Relaxed crystal structures

CaRhIr (Imma), relaxed in r2SCAN:
{"group": "Imma", "cell": {"a": 5.206, "b": 5.362, "c": 7.6}, "sites": [["Ca", "4e", 0, 0.25, 0.1233], ["Rh", "4b", 0, 0, 0.5], ["Ir", "4d", 0.25, 0.25, 0.75]]}

CaRuIr (Imma), relaxed in r2SCAN:
{"group": "Imma", "cell": {"a": 5.509, "b": 5.188, "c": 7.505}, "sites": [["Ca", "4e", 0, 0.25, 0.1245], ["Ru", "4b", 0, 0, 0.5], ["Ir", "4d", 0.25, 0.25, 0.75]]}

CaRhIr (P4122), relaxed in r2SCAN:
{"group": "P4_122", "cell": {"a": 5.324, "c": 7.499}, "sites": [["Ca", "4c", 0.2479, 0.2479, 0.375], ["Rh", "4a", 0, 0.2548, 0], ["Ir", "4b", 0.5, 0.2578, 0]]}

CaRhIr (Cmcm), relaxed in r2SCAN:
{"group": "Cmcm", "cell": {"a": 5.228, "b": 9.248, "c": 8.758}, "sites": [["Ca", "8f", 0, 0.3329, 0.0688], ["Rh", "4a", 0, 0, 0], ["Rh", "4c", 0, 0.8304, 0.25], ["Ir", "8g", 0.2563, 0.0834, 0.25]]}

CaIrAl (Pnma), relaxed in r2SCAN:
{"group": "Pnma", "cell": {"a": 7.172, "b": 4.212, "c": 7.645}, "sites": [["Ca", "4c", 0.0169, 0.25, 0.6765], ["Al", "4c", 0.1482, 0.25, 0.0695], ["Ir", "4c", 0.2956, 0.25, 0.3867]]}

CaLaRu (P4/mmm), relaxed in r2SCAN:
{"group": "P4/mmm", "cell": {"a": 3.926, "c": 5.79}, "sites": [["Ca", "1a", 0, 0, 0], ["La", "1d", 0.5, 0.5, 0.5], ["Ru", "1b", 0, 0, 0.5]]}
